Relaxed structures: ZrTiAg

In ZrTiAg, every Ag atom was replaced by Cu, Zn or Au. Each began in the structure of ZrTiAg, and the atoms and the lattice relaxed within its symmetry.

ZrTiAg (I4mm), relaxed in MS-B86bl (VASP):
{"group": "I4mm", "cell": {"a": 3.137, "c": 11.699}, "sites": [["Ag", "2a", 0, 0, 0.3159], ["Ti", "2a", 0, 0, 0.6668], ["Zr", "2a", 0, 0, 0.9983]]}

ZrTiCu (I4mm), relaxed in LDA (VASP):
{"group": "I4mm", "cell": {"a": 3.027, "c": 10.643}, "sites": [["Cu", "2a", 0, 0, 0.312], ["Ti", "2a", 0, 0, 0.6779], ["Zr", "2a", 0, 0, 0.9909]]}

ZrTiCu (I4mm), relaxed in MS-B86bl (VASP):
{"group": "I4mm", "cell": {"a": 3.08, "c": 10.918}, "sites": [["Cu", "2a", 0, 0, 0.3127], ["Ti", "2a", 0, 0, 0.6774], ["Zr", "2a", 0, 0, 0.9909]]}

ZrTiCu (I4mm), relaxed in r2SCAN+SOC (our DFT code):
{"group": "I4mm", "cell": {"a": 3.074, "c": 10.925}, "sites": [["Cu", "2a", 0, 0, 0.3119], ["Ti", "2a", 0, 0, 0.6777], ["Zr", "2a", 0, 0, 0.9913]]}

ZrTiCu (I4mm), relaxed in HSE06 (our DFT code):
{"group": "I4mm", "cell": {"a": 3.075, "c": 11.016}, "sites": [["Cu", "2a", 0, 0, 0.3133], ["Ti", "2a", 0, 0, 0.6747], ["Zr", "2a", 0, 0, 0.9929]]}

ZrTiZn (I4mm), relaxed in LDA (VASP):
{"group": "I4mm", "cell": {"a": 3.101, "c": 10.713}, "sites": [["Ti", "2a", 0, 0, 0.6731], ["Zn", "2a", 0, 0, 0.3162], ["Zr", "2a", 0, 0, 0.9915]]}

ZrTiZn (I4mm), relaxed in MS-B86bl (VASP):
{"group": "I4mm", "cell": {"a": 3.165, "c": 10.99}, "sites": [["Ti", "2a", 0, 0, 0.6727], ["Zn", "2a", 0, 0, 0.3164], ["Zr", "2a", 0, 0, 0.9919]]}

ZrTiZn (I4mm), relaxed in r2SCAN+SOC (our DFT code):
{"group": "I4mm", "cell": {"a": 3.165, "c": 10.928}, "sites": [["Ti", "2a", 0, 0, 0.673], ["Zn", "2a", 0, 0, 0.3163], ["Zr", "2a", 0, 0, 0.9916]]}

ZrTiZn (I4mm), relaxed in HSE06 (our DFT code):
{"group": "I4mm", "cell": {"a": 3.18, "c": 10.913}, "sites": [["Ti", "2a", 0, 0, 0.671], ["Zn", "2a", 0, 0, 0.3164], ["Zr", "2a", 0, 0, 0.9935]]}

ZrTiAu (I4mm), relaxed in MS-B86bl (VASP):
{"group": "I4mm", "cell": {"a": 3.173, "c": 11.309}, "sites": [["Au", "2a", 0, 0, 0.3126], ["Ti", "2a", 0, 0, 0.672], ["Zr", "2a", 0, 0, 0.9963]]}

ZrTiAu (I4mm), relaxed in r2SCAN+SOC (our DFT code):
{"group": "I4mm", "cell": {"a": 3.17, "c": 11.314}, "sites": [["Au", "2a", 0, 0, 0.3113], ["Ti", "2a", 0, 0, 0.6724], ["Zr", "2a", 0, 0, 0.9972]]}

ZrTiAu (I4mm), relaxed in HSE06 (our DFT code):
{"group": "I4mm", "cell": {"a": 3.151, "c": 11.46}, "sites": [["Au", "2a", 0, 0, 0.3124], ["Ti", "2a", 0, 0, 0.6702], ["Zr", "2a", 0, 0, 0.9983]]}

ZrTiZn (I4mm), held on the lattice of ZrTiAg, relaxed in r2SCAN (our DFT code):
{"group": "I4mm", "cell": {"a": 3.124, "c": 11.773}, "sites": [["Ti", "2a", 0, 0, 0.6709], ["Zn", "2a", 0, 0, 0.3179], ["Zr", "2a", 0, 0, 0.9921]]}

ZrTiZn (I4mm), held on the lattice of ZrTiAg, relaxed in PBEsol (our DFT code):
{"group": "I4mm", "cell": {"a": 3.089, "c": 11.667}, "sites": [["Ti", "2a", 0, 0, 0.6709], ["Zn", "2a", 0, 0, 0.3184], ["Zr", "2a", 0, 0, 0.9915]]}

ZrTiZn (I4mm), held on the lattice of ZrTiAg, relaxed in LDA (VASP):
{"group": "I4mm", "cell": {"a": 3.059, "c": 11.541}, "sites": [["Ti", "2a", 0, 0, 0.6719], ["Zn", "2a", 0, 0, 0.3179], ["Zr", "2a", 0, 0, 0.9912]]}

ZrTiZn (I4mm), held on the lattice of ZrTiAg, relaxed in MS-B86bl (VASP):
{"group": "I4mm", "cell": {"a": 3.137, "c": 11.697}, "sites": [["Ti", "2a", 0, 0, 0.6707], ["Zn", "2a", 0, 0, 0.3185], ["Zr", "2a", 0, 0, 0.9917]]}

ZrTiZn (I4mm), held on the lattice of ZrTiAg, relaxed in r2SCAN+SOC (our DFT code):
{"group": "I4mm", "cell": {"a": 3.124, "c": 11.766}, "sites": [["Ti", "2a", 0, 0, 0.671], ["Zn", "2a", 0, 0, 0.318], ["Zr", "2a", 0, 0, 0.992]]}

ZrTiZn (I4mm), held on the lattice of ZrTiAg, relaxed in HSE06 (our DFT code):
{"group": "I4mm", "cell": {"a": 3.121, "c": 11.836}, "sites": [["Ti", "2a", 0, 0, 0.6685], ["Zn", "2a", 0, 0, 0.3179], ["Zr", "2a", 0, 0, 0.9945]]}
